Relaxed structures from a DFT study of NH2 adsorbed on Ge(100)-(2×1), with one H on each dimer atom

They can include metastable forms and reference structures, such as a clean host or a free molecule. Learned potentials proposed many of the starting structures, and made any amorphous part.

A slab (Ge56H26N, net moment 1 μB), relaxed in r2SCAN+rVV10 with the first 32 atoms held:
83
Lattice="11.3135 0 0 0 11.3135 0 0 0 28" pbc="T T F"
H 3.677 0.849 5.007
H 9.331 0.846 5
H 4.808 1.98 5.007
H 10.467 1.982 5
H 0.846 3.674 5
H 6.505 3.677 5.007
H 1.982 4.811 5
H 7.637 4.808 5.007
H 3.674 6.503 5
H 9.334 6.505 5.007
H 4.811 7.639 5
H 10.465 7.637 5.007
H 0.849 9.334 5.007
H 6.503 9.331 5
H 1.98 10.465 5.007
H 7.639 10.467 5
Ge 2.828 0 5.937
Ge 8.485 0 5.937
Ge 0 2.828 5.937
Ge 5.657 2.828 5.937
Ge 2.828 5.657 5.937
Ge 8.485 5.657 5.937
Ge 0 8.485 5.937
Ge 5.657 8.485 5.937
Ge 1.414 1.414 7.352
Ge 7.071 1.414 7.352
Ge 4.243 4.243 7.352
Ge 9.899 4.243 7.352
Ge 1.414 7.071 7.352
Ge 7.071 7.071 7.352
Ge 4.243 9.899 7.352
Ge 9.899 9.899 7.352
Ge 11.298 0.008 8.756
Ge 8.501 2.825 8.759
Ge 2.807 2.85 8.758
Ge 0.028 5.629 8.76
Ge 5.649 5.673 8.757
Ge 2.832 8.47 8.759
Ge 8.458 8.512 8.758
Ge 5.679 11.291 8.758
Ge 4.243 1.414 10.082
Ge 7.089 4.266 10.122
Ge 9.899 7.071 10.073
Ge 1.391 9.881 10.122
Ge 9.909 1.422 10.213
Ge 4.235 7.061 10.213
Ge 1.419 4.238 10.26
Ge 7.069 9.901 10.258
Ge 5.659 2.83 11.448
Ge 2.827 11.311 11.448
Ge 8.519 5.698 11.495
Ge 11.272 8.451 11.495
Ge 8.498 0.032 11.677
Ge 0 2.802 11.695
Ge 2.855 5.657 11.695
Ge 5.624 8.472 11.677
Ge 1.505 1.333 13.008
Ge 6.996 1.491 12.989
Ge 4.324 4.151 13.008
Ge 9.834 4.289 12.992
Ge 7.115 7.011 13.005
Ge 1.368 7.136 12.992
Ge 9.959 9.856 13.005
Ge 4.166 9.974 12.989
Ge 5.139 0.518 14.24
Ge 3.372 2.285 14.269
Ge 7.954 3.354 14.254
Ge 6.187 5.122 14.26
Ge 2.303 9.016 14.254
Ge 0.535 10.784 14.261
Ge 11.278 5.692 14.354
Ge 8.486 8.485 14.371
N 1.152 4.504 15.165
H 7.536 9.434 15.153
H 10.457 6.513 15.382
H 5.53 0.127 15.676
H 3.073 2.583 15.746
H 8.332 2.979 15.699
H 5.816 5.493 15.708
H 2.677 8.638 15.699
H 0.163 11.154 15.708
H 0.676 3.826 15.752
H 1.83 4.979 15.752

A slab (Ge56H26N, net moment 1 μB), relaxed in r2SCAN+rVV10 with the first 32 atoms held:
83
Lattice="11.3135 0 0 0 11.3135 0 0 0 28" pbc="T T F"
H 3.677 0.849 5.007
H 9.331 0.846 5
H 4.808 1.98 5.007
H 10.467 1.982 5
H 0.846 3.674 5
H 6.505 3.677 5.007
H 1.982 4.811 5
H 7.637 4.808 5.007
H 3.674 6.503 5
H 9.334 6.505 5.007
H 4.811 7.639 5
H 10.465 7.637 5.007
H 0.849 9.334 5.007
H 6.503 9.331 5
H 1.98 10.465 5.007
H 7.639 10.467 5
Ge 2.828 0 5.937
Ge 8.485 0 5.937
Ge 0 2.828 5.937
Ge 5.657 2.828 5.937
Ge 2.828 5.657 5.937
Ge 8.485 5.657 5.937
Ge 0 8.485 5.937
Ge 5.657 8.485 5.937
Ge 1.414 1.414 7.352
Ge 7.071 1.414 7.352
Ge 4.243 4.243 7.352
Ge 9.899 4.243 7.352
Ge 1.414 7.071 7.352
Ge 7.071 7.071 7.352
Ge 4.243 9.899 7.352
Ge 9.899 9.899 7.352
Ge 11.297 0.006 8.759
Ge 8.5 2.827 8.757
Ge 2.806 2.851 8.756
Ge 0.026 5.63 8.759
Ge 5.65 5.673 8.758
Ge 2.83 8.471 8.758
Ge 8.459 8.511 8.759
Ge 5.68 11.289 8.756
Ge 4.244 1.413 10.078
Ge 7.096 4.27 10.125
Ge 9.901 7.073 10.078
Ge 1.385 9.874 10.127
Ge 9.903 1.421 10.211
Ge 4.234 7.065 10.211
Ge 1.419 4.24 10.258
Ge 7.069 9.901 10.259
Ge 5.664 2.828 11.439
Ge 2.829 11.308 11.441
Ge 8.529 5.698 11.505
Ge 11.277 8.438 11.511
Ge 8.499 0.03 11.678
Ge 11.309 2.803 11.69
Ge 2.851 5.665 11.692
Ge 5.625 8.47 11.677
Ge 1.498 1.322 12.997
Ge 6.999 1.496 12.988
Ge 4.332 4.159 12.99
Ge 9.837 4.282 13.008
Ge 7.115 7.012 13.009
Ge 1.358 7.108 13.021
Ge 9.958 9.854 13.008
Ge 4.157 9.967 12.988
Ge 5.148 0.504 14.234
Ge 3.39 2.271 14.234
Ge 7.955 3.349 14.264
Ge 6.189 5.119 14.26
Ge 2.298 9.005 14.255
Ge 0.534 10.778 14.265
Ge 11.207 5.717 14.417
Ge 8.424 8.546 14.373
H 7.426 9.544 15.027
H 1.325 3.925 15.236
H 10.33 6.663 15.261
H 5.508 0.146 15.685
H 3.035 2.63 15.69
H 8.322 2.968 15.707
N 0.717 4.62 15.656
H 5.804 5.49 15.703
H 2.684 8.649 15.703
H 0.167 11.158 15.709
H 1.266 5.129 16.34

A slab (Ge56H26N, net moment 1 μB), relaxed in r2SCAN+rVV10 with the first 32 atoms held:
83
Lattice="11.3135 0 0 0 11.3135 0 0 0 28" pbc="T T F"
H 3.677 0.849 5.007
H 9.331 0.846 5
H 4.808 1.98 5.007
H 10.467 1.982 5
H 0.846 3.674 5
H 6.505 3.677 5.007
H 1.982 4.811 5
H 7.637 4.808 5.007
H 3.674 6.503 5
H 9.334 6.505 5.007
H 4.811 7.639 5
H 10.465 7.637 5.007
H 0.849 9.334 5.007
H 6.503 9.331 5
H 1.98 10.465 5.007
H 7.639 10.467 5
Ge 2.828 0 5.937
Ge 8.485 0 5.937
Ge 0 2.828 5.937
Ge 5.657 2.828 5.937
Ge 2.828 5.657 5.937
Ge 8.485 5.657 5.937
Ge 0 8.485 5.937
Ge 5.657 8.485 5.937
Ge 1.414 1.414 7.352
Ge 7.071 1.414 7.352
Ge 4.243 4.243 7.352
Ge 9.899 4.243 7.352
Ge 1.414 7.071 7.352
Ge 7.071 7.071 7.352
Ge 4.243 9.899 7.352
Ge 9.899 9.899 7.352
Ge 11.291 0.021 8.757
Ge 8.507 2.806 8.757
Ge 2.808 2.852 8.758
Ge 0.02 5.635 8.759
Ge 5.633 5.679 8.759
Ge 2.851 8.462 8.757
Ge 8.464 8.505 8.758
Ge 5.679 11.293 8.758
Ge 4.244 1.418 10.086
Ge 7.069 4.242 10.084
Ge 9.902 7.075 10.09
Ge 1.411 9.894 10.08
Ge 7.071 9.897 10.25
Ge 9.9 1.415 10.252
Ge 1.42 4.249 10.252
Ge 4.235 7.065 10.255
Ge 8.486 5.646 11.448
Ge 2.826 11.311 11.435
Ge 5.664 2.833 11.456
Ge 0.016 8.473 11.454
Ge 0.006 2.833 11.704
Ge 2.825 5.659 11.729
Ge 5.651 8.482 11.705
Ge 8.489 11.308 11.706
Ge 1.495 1.33 12.989
Ge 6.998 1.486 12.999
Ge 4.322 4.174 13.02
Ge 9.828 4.321 13.004
Ge 7.141 6.99 13.003
Ge 1.341 7.146 13.035
Ge 9.986 9.815 12.989
Ge 4.157 9.98 12.991
Ge 5.132 0.52 14.25
Ge 3.367 2.28 14.241
Ge 9.011 7.959 14.247
Ge 7.973 3.342 14.259
Ge 6.199 5.12 14.287
Ge 10.772 6.193 14.264
Ge 2.293 9.032 14.26
Ge 0.526 10.79 14.252
H 5.498 0.143 15.696
H 2.987 2.618 15.698
H 8.361 2.955 15.697
N 2.825 5.755 15.721
H 11.106 5.814 15.719
H 8.631 8.342 15.688
H 2.679 8.705 15.715
H 0.149 11.173 15.694
H 3.778 6.037 15.927
H 2.733 4.797 16.042
H 2.22 6.321 16.306

A slab (Ge56H26N, net moment 1 μB), relaxed in r2SCAN+rVV10 with the first 32 atoms held:
83
Lattice="11.3135 0 0 0 11.3135 0 0 0 28" pbc="T T F"
H 3.677 0.849 5.007
H 9.331 0.846 5
H 4.808 1.98 5.007
H 10.467 1.982 5
H 0.846 3.674 5
H 6.505 3.677 5.007
H 1.982 4.811 5
H 7.637 4.808 5.007
H 3.674 6.503 5
H 9.334 6.505 5.007
H 4.811 7.639 5
H 10.465 7.637 5.007
H 0.849 9.334 5.007
H 6.503 9.331 5
H 1.98 10.465 5.007
H 7.639 10.467 5
Ge 2.828 0 5.937
Ge 8.485 0 5.937
Ge 0 2.828 5.937
Ge 5.657 2.828 5.937
Ge 2.828 5.657 5.937
Ge 8.485 5.657 5.937
Ge 0 8.485 5.937
Ge 5.657 8.485 5.937
Ge 1.414 1.414 7.352
Ge 7.071 1.414 7.352
Ge 4.243 4.243 7.352
Ge 9.899 4.243 7.352
Ge 1.414 7.071 7.352
Ge 7.071 7.071 7.352
Ge 4.243 9.899 7.352
Ge 9.899 9.899 7.352
Ge 11.29 0.022 8.757
Ge 8.508 2.804 8.759
Ge 2.808 2.851 8.758
Ge 0.02 5.636 8.758
Ge 5.635 5.679 8.758
Ge 2.85 8.463 8.757
Ge 8.464 8.505 8.759
Ge 5.681 11.293 8.758
Ge 4.246 1.416 10.086
Ge 7.07 4.24 10.084
Ge 9.903 7.073 10.09
Ge 1.409 9.896 10.08
Ge 1.412 4.243 10.249
Ge 9.894 1.407 10.255
Ge 4.243 7.072 10.252
Ge 7.077 9.905 10.253
Ge 8.474 5.657 11.448
Ge 2.826 11.311 11.435
Ge 5.661 2.835 11.456
Ge 11.301 8.501 11.454
Ge 11.311 2.823 11.706
Ge 2.823 5.66 11.706
Ge 5.661 8.492 11.704
Ge 8.488 11.311 11.729
Ge 1.495 1.329 12.992
Ge 7.003 1.494 13.02
Ge 4.314 4.17 13
Ge 9.818 4.312 13.003
Ge 7.149 7 13.003
Ge 1.33 7.157 12.989
Ge 9.975 9.826 13.034
Ge 4.159 9.98 12.989
Ge 5.11 0.538 14.241
Ge 10.787 6.183 14.247
Ge 3.349 2.303 14.25
Ge 7.948 3.371 14.287
Ge 6.171 5.145 14.258
Ge 9.022 7.944 14.264
Ge 2.306 9.01 14.251
Ge 0.548 10.777 14.26
N 8.608 0.04 15.719
H 5.45 0.157 15.697
H 2.972 2.67 15.696
H 5.783 5.534 15.696
H 11.17 5.803 15.689
H 8.643 8.28 15.718
H 2.689 8.633 15.694
H 0.22 11.161 15.715
H 9.009 0.95 15.921
H 7.647 0.07 16.044
H 9.094 10.683 16.305

A slab (Ge56H26N, net moment 1 μB), relaxed in r2SCAN+rVV10 with the first 32 atoms held:
83
Lattice="11.3135 0 0 0 11.3135 0 0 0 28" pbc="T T F"
H 3.677 0.849 5.007
H 9.331 0.846 5
H 4.808 1.98 5.007
H 10.467 1.982 5
H 0.846 3.674 5
H 6.505 3.677 5.007
H 1.982 4.811 5
H 7.637 4.808 5.007
H 3.674 6.503 5
H 9.334 6.505 5.007
H 4.811 7.639 5
H 10.465 7.637 5.007
H 0.849 9.334 5.007
H 6.503 9.331 5
H 1.98 10.465 5.007
H 7.639 10.467 5
Ge 2.828 0 5.937
Ge 8.485 0 5.937
Ge 0 2.828 5.937
Ge 5.657 2.828 5.937
Ge 2.828 5.657 5.937
Ge 8.485 5.657 5.937
Ge 0 8.485 5.937
Ge 5.657 8.485 5.937
Ge 1.414 1.414 7.352
Ge 7.071 1.414 7.352
Ge 4.243 4.243 7.352
Ge 9.899 4.243 7.352
Ge 1.414 7.071 7.352
Ge 7.071 7.071 7.352
Ge 4.243 9.899 7.352
Ge 9.899 9.899 7.352
Ge 11.291 0.021 8.757
Ge 8.507 2.806 8.758
Ge 2.808 2.852 8.758
Ge 0.021 5.635 8.759
Ge 5.633 5.679 8.759
Ge 2.851 8.462 8.757
Ge 8.464 8.505 8.758
Ge 5.679 11.293 8.758
Ge 4.244 1.418 10.086
Ge 7.068 4.242 10.084
Ge 9.902 7.074 10.09
Ge 1.411 9.894 10.08
Ge 7.071 9.897 10.25
Ge 9.9 1.415 10.252
Ge 1.421 4.249 10.252
Ge 4.236 7.066 10.255
Ge 8.486 5.646 11.448
Ge 2.826 11.311 11.435
Ge 5.663 2.833 11.456
Ge 0.015 8.474 11.453
Ge 0.007 2.833 11.704
Ge 2.826 5.659 11.729
Ge 5.652 8.482 11.706
Ge 8.488 11.308 11.706
Ge 1.495 1.331 12.989
Ge 6.997 1.486 12.999
Ge 4.322 4.175 13.022
Ge 9.829 4.321 13.003
Ge 7.141 6.989 13.003
Ge 1.341 7.147 13.032
Ge 9.985 9.815 12.989
Ge 4.158 9.981 12.992
Ge 3.366 2.282 14.242
Ge 9.011 7.959 14.247
Ge 5.131 0.521 14.25
Ge 7.974 3.342 14.258
Ge 6.2 5.12 14.288
Ge 10.773 6.194 14.263
Ge 2.292 9.033 14.259
Ge 0.525 10.792 14.251
H 5.498 0.144 15.696
H 2.985 2.621 15.698
H 8.363 2.954 15.696
N 2.883 5.781 15.719
H 11.111 5.815 15.717
H 8.633 8.341 15.689
H 2.674 8.704 15.715
H 0.148 11.173 15.694
H 3.773 6.225 15.92
H 2.952 4.829 16.063
H 2.188 6.25 16.289
